Relaxed surfaces of Cu2CaSnPbTe4 (P1)

Miller indices refer to the conventional cell with roughly a = 9.1 Å, b = 9.1 Å, c = 9.1 Å, alpha = 59.8°, beta = 59.8°, gamma = 59.8°. A slab's termination, or an adsorbate's site, needn't be the most stable one. Unless it was free, the lattice is the bulk crystal's, which may come from another functional.

A (110) slab (4 Ca, 8 Cu, 4 Pb, 4 Sn and 16 Te atoms), relaxed in r2SCAN+rVV10 with the first 16 atoms held:
36
Lattice="9.0509 0 0 -0.0116 9.0519 0 0 0 25.5505" pbc="T T F"
Sn 2.305 2.248 11.53
Sn 6.858 6.731 11.537
Pb 6.809 2.242 11.622
Te 4.504 4.487 11.615
Te 9.023 4.502 11.607
Pb 2.239 6.735 11.623
Te 4.483 9.033 11.607
Te 9.015 9.011 11.639
Cu 1.236 9.015 13.921
Cu 7.717 8.992 13.911
Te 2.223 2.218 14.817
Te 6.771 2.197 14.823
Ca 9.011 4.48 14.788
Te 6.743 6.737 14.811
Te 2.198 6.763 14.826
Ca 4.478 9.008 14.834
Cu 3.106 4.47 8.246
Te 6.749 2.177 8.332
Cu 5.926 4.508 8.271
Te 2.278 6.799 8.327
Te 2.241 2.146 8.405
Te 6.794 6.83 8.426
Ca 4.506 9.013 8.479
Ca 9.042 4.484 8.556
Cu 4.515 2.959 9.546
Cu 4.502 6.015 9.549
Cu 9.026 1.239 15.77
Cu 8.982 7.7 15.782
Sn 2.547 2.247 17.797
Sn 6.9 6.677 17.789
Pb 6.77 2.268 17.905
Te 9.001 4.534 17.907
Pb 2.392 6.692 17.909
Te 4.512 4.469 18.033
Te 4.488 9.049 17.967
Te 9.025 9.001 18.008

A (110) slab (4 Ca, 8 Cu, 4 Pb, 4 Sn and 16 Te atoms), relaxed in r2SCAN+rVV10 with the first 16 atoms held:
36
Lattice="9.0509 0 0 -0.0116 9.0519 0 0 0 25.6373" pbc="T T F"
Te 2.223 2.218 10.796
Te 6.771 2.197 10.803
Ca 9.011 4.48 10.767
Te 6.743 6.737 10.79
Te 2.198 6.763 10.805
Ca 4.478 9.008 10.814
Cu 9.027 1.24 11.722
Cu 8.981 7.713 11.726
Sn 2.328 2.197 13.918
Sn 6.814 6.766 13.911
Pb 6.76 2.201 14.004
Te 4.485 4.477 14.02
Te 9.004 4.499 13.988
Pb 2.267 6.76 14.002
Te 4.481 9.02 13.988
Te 9.013 9.005 13.996
Te 4.508 4.462 7.588
Te 9.013 4.516 7.645
Te 8.995 8.981 7.629
Te 4.478 0.004 7.707
Pb 6.796 2.286 7.718
Pb 2.365 6.654 7.718
Sn 2.513 2.274 7.784
Sn 6.932 6.635 7.791
Cu 1.238 9.013 9.86
Cu 7.708 8.994 9.86
Cu 2.939 4.477 16.083
Cu 6.05 4.463 16.07
Ca 4.49 9.005 17.043
Te 2.148 2.188 17.143
Ca 9.022 4.478 17.144
Te 6.851 6.764 17.124
Te 6.814 2.24 17.289
Cu 4.475 3.039 17.32
Cu 4.523 5.918 17.291
Te 2.182 6.713 17.289

A (101) slab (4 Ca, 8 Cu, 4 Pb, 4 Sn and 16 Te atoms), relaxed in r2SCAN+rVV10 with the first 16 atoms held:
36
Lattice="9.04 0 0 0.0073 9.0584 0 0 0 25.5564" pbc="T T F"
Te 9.013 0.019 11.584
Pb 2.27 2.243 11.636
Ca 6.729 2.255 11.614
Te 4.496 4.545 11.642
Te 9.016 4.524 11.597
Ca 2.246 6.818 11.611
Pb 6.759 6.809 11.632
Te 4.501 9.051 11.606
Cu 5.794 4.545 13.915
Cu 3.2 4.553 13.914
Te 2.248 2.289 14.819
Te 6.748 2.277 14.813
Te 2.224 6.805 14.819
Te 6.76 6.796 14.824
Sn 4.484 8.959 14.849
Sn 9 4.439 14.903
Cu 1.775 0.017 8.403
Cu 7.15 0.026 8.438
Te 2.272 2.419 8.457
Te 6.718 2.449 8.469
Te 6.759 6.647 8.451
Te 2.239 6.65 8.456
Sn 9 4.371 8.611
Sn 4.459 8.849 8.669
Cu 8.999 1.414 9.322
Cu 9.008 7.712 9.332
Cu 4.494 3.264 15.743
Cu 4.497 5.851 15.744
Pb 2.142 2.176 17.877
Ca 6.819 2.207 17.889
Ca 2.144 6.847 17.893
Pb 6.867 6.859 17.881
Te 4.487 9.049 17.919
Te 4.49 4.54 18.014
Te 9.004 4.519 17.964
Te 9.005 0.004 18.425

A (011) slab (4 Ca, 8 Cu, 4 Pb, 4 Sn and 16 Te atoms), relaxed in r2SCAN+rVV10 with the first 16 atoms held:
36
Lattice="9.0539 0 0 -0.0043 9.0562 0 0 0 25.5391" pbc="T T F"
Sn 2.228 2.166 11.555
Ca 6.803 2.265 11.626
Te 4.526 4.516 11.628
Te 9.043 4.514 11.609
Sn 6.796 6.661 11.562
Ca 2.243 6.758 11.627
Te -0.003 9.036 11.633
Te 4.508 9.049 11.612
Cu 4.536 3.247 13.914
Cu 4.549 5.81 13.906
Te 2.289 2.269 14.821
Te 6.783 2.282 14.826
Pb 0.026 4.507 14.773
Te 2.293 6.767 14.825
Te 6.8 6.777 14.813
Pb 4.549 9.039 14.824
Cu 9.05 1.511 8.41
Te 2.341 6.765 8.449
Te 2.354 2.276 8.46
Te 6.695 2.251 8.454
Te 6.673 6.73 8.49
Cu 9.033 7.488 8.451
Pb 4.528 9.029 8.482
Pb 0.011 4.494 8.581
Cu 1.54 9.042 9.52
Cu 7.493 9.035 9.531
Cu 3.259 4.51 15.768
Cu 5.836 4.548 15.771
Sn 2.191 1.955 17.818
Sn 6.855 6.68 17.801
Ca 6.84 2.172 17.905
Ca 2.219 6.846 17.908
Te 4.559 4.524 18.025
Te 9.025 4.538 17.953
Te 4.496 9.051 17.995
Te 0.022 9.043 18.17
